Relaxed crystal structures

GeMoO4 (I41md), relaxed in r2SCAN:
{"group": "I4_1md", "cell": {"a": 6.399, "c": 6.106}, "sites": [["Ge", "4a", 0, 0, 0], ["Mo", "4a", 0, 0, 0.4977], ["O", "8b", 0, 0.3047, 0.0155], ["O", "8b", 0, 0.3075, 0.4876]]}

AlWO4 (I41md), relaxed in r2SCAN:
{"group": "I4_1md", "cell": {"a": 6.307, "c": 6.055}, "sites": [["Al", "4a", 0, 0, 0], ["W", "4a", 0, 0, 0.5184], ["O", "8b", 0, 0.3042, 0.0111], ["O", "8b", 0, 0.2992, 0.4819]]}

HfMoO4 (I41md), relaxed in r2SCAN:
{"group": "I4_1md", "cell": {"a": 6.75, "c": 6.319}, "sites": [["Hf", "4a", 0, 0, 0], ["Mo", "4a", 0, 0, 0.5008], ["O", "8b", 0, 0.3049, -0.0005], ["O", "8b", 0, 0.2981, 0.5066]]}

SnMoO4 (I41md), relaxed in SCAN:
{"group": "I4_1md", "cell": {"a": 6.634, "c": 6.404}, "sites": [["Sn", "4a", 0, 0, 0], ["Mo", "4a", 0, 0, 0.4997], ["O", "8b", 0, 0.307, -0.0012], ["O", "8b", 0, 0.3021, 0.5046]]}

HfNbO4 (P-1), relaxed in SCAN:
{"group": "P-1", "cell": {"a": 5.107, "b": 5.077, "c": 5.306, "alpha": 89.29, "beta": 101.41, "gamma": 89.22}, "sites": [["Nb", "2i", 0.2757, 0.0496, 0.2038], ["Hf", "2i", 0.7179, 0.543, 0.2919], ["O", "2i", 0.0657, 0.3214, 0.3552], ["O", "2i", 0.9303, 0.8292, 0.1458], ["O", "2i", 0.4432, 0.7576, 0.4821], ["O", "2i", 0.5579, 0.2527, 0.0178]]}

HfNbO4 (P21/c), relaxed in r2SCAN:
{"group": "P2_1/c", "cell": {"a": 10.141, "b": 5.14, "c": 5.281, "beta": 100.75}, "sites": [["Hf", "4e", 0.1406, 0.0465, 0.2087], ["Nb", "4e", 0.6371, 0.0467, 0.2045], ["O", "4e", 0.0335, 0.3294, 0.348], ["O", "4e", 0.5348, 0.3307, 0.3488], ["O", "4e", 0.2254, 0.7557, 0.4857], ["O", "4e", 0.7184, 0.7568, 0.4781]]}

HfMoO4 (P21/c), relaxed in r2SCAN:
{"group": "P2_1/c", "cell": {"a": 10.116, "b": 5.117, "c": 5.218, "beta": 100.81}, "sites": [["Hf", "4e", 0.1418, 0.0454, 0.2094], ["Mo", "4e", 0.6364, 0.0416, 0.197], ["O", "4e", 0.0366, 0.3429, 0.3361], ["O", "4e", 0.5311, 0.3273, 0.3541], ["O", "4e", 0.2282, 0.762, 0.4969], ["O", "4e", 0.7182, 0.7548, 0.482]]}

HfWO4 (P21/c), relaxed in SCAN:
{"group": "P2_1/c", "cell": {"a": 10.05, "b": 4.845, "c": 5.672, "beta": 93.09}, "sites": [["Hf", "4e", 0.129, -0.0057, 0.1907], ["W", "4e", 0.608, -0.0081, 0.1101], ["O", "4e", 0.0392, 0.2685, 0.403], ["O", "4e", 0.5478, 0.236, 0.3554], ["O", "4e", 0.2167, 0.7084, 0.4052], ["O", "4e", 0.6949, 0.7237, 0.3551]]}

ZrWO4 (P21/c), relaxed in SCAN:
{"group": "P2_1/c", "cell": {"a": 10.09, "b": 4.9, "c": 5.667, "beta": 93.22}, "sites": [["Zr", "4e", 0.1299, -0.0051, 0.1995], ["W", "4e", 0.6075, -0.0082, 0.1112], ["O", "4e", 0.0368, 0.2681, 0.4066], ["O", "4e", 0.5473, 0.2382, 0.3546], ["O", "4e", 0.2184, 0.7031, 0.4057], ["O", "4e", 0.6941, 0.7285, 0.3605]]}

ZrMoO4 (P21/c), relaxed in SCAN:
{"group": "P2_1/c", "cell": {"a": 10.114, "b": 4.874, "c": 5.658, "beta": 92.92}, "sites": [["Zr", "4e", 0.1302, -0.0045, 0.1965], ["Mo", "4e", 0.6077, -0.0082, 0.1114], ["O", "4e", 0.0367, 0.2681, 0.4054], ["O", "4e", 0.5467, 0.2421, 0.3541], ["O", "4e", 0.2181, 0.7031, 0.4031], ["O", "4e", 0.6941, 0.7307, 0.3638]]}

HfNbO4 (P21/c), no spin, relaxed in r2SCAN:
{"group": "P2_1/c", "cell": {"a": 10.306, "b": 4.869, "c": 5.725, "beta": 91.16}, "sites": [["Hf", "4e", 0.1253, -0.0108, 0.1829], ["Nb", "4e", 0.6141, -0.0118, 0.1216], ["O", "4e", 0.04, 0.2689, 0.399], ["O", "4e", 0.5518, 0.241, 0.3626], ["O", "4e", 0.2124, 0.7126, 0.3961], ["O", "4e", 0.7024, 0.7196, 0.3688]]}

HfNbO4 (P21/c), relaxed in r2SCAN:
{"group": "P2_1/c", "cell": {"a": 10.3, "b": 4.875, "c": 5.724, "beta": 91.26}, "sites": [["Hf", "4e", 0.1253, -0.0107, 0.1835], ["Nb", "4e", 0.6143, -0.0115, 0.1219], ["O", "4e", 0.0401, 0.269, 0.3992], ["O", "4e", 0.551, 0.2412, 0.361], ["O", "4e", 0.2122, 0.7125, 0.3966], ["O", "4e", 0.7019, 0.7185, 0.3671]]}

HfNbO4 (C2/m), relaxed in r2SCAN:
{"group": "C2/m", "cell": {"a": 9.666, "b": 6.231, "c": 4.847, "beta": 92.02}, "sites": [["Nb", "4g", 0, 0.719, 0], ["Hf", "4i", 0.2266, 0, 0.5088], ["O", "8j", 0.1518, 0.263, 0.2932], ["O", "4i", 0.3898, 0, 0.2152], ["O", "4i", 0.085, 0, 0.801]]}

HfNbO4 (P21/c), relaxed in r2SCAN:
{"group": "P2_1/c", "cell": {"a": 10.005, "b": 5.117, "c": 5.284, "beta": 89.6}, "sites": [["Hf", "4e", 0.1402, 0.046, 0.1534], ["Nb", "4e", 0.3628, 0.5463, 0.1516], ["O", "4e", 0.0308, 0.3199, 0.3428], ["O", "4e", 0.4669, 0.8283, 0.3371], ["O", "4e", 0.2254, 0.7534, 0.4026], ["O", "4e", 0.2813, 0.2535, 0.4076]]}
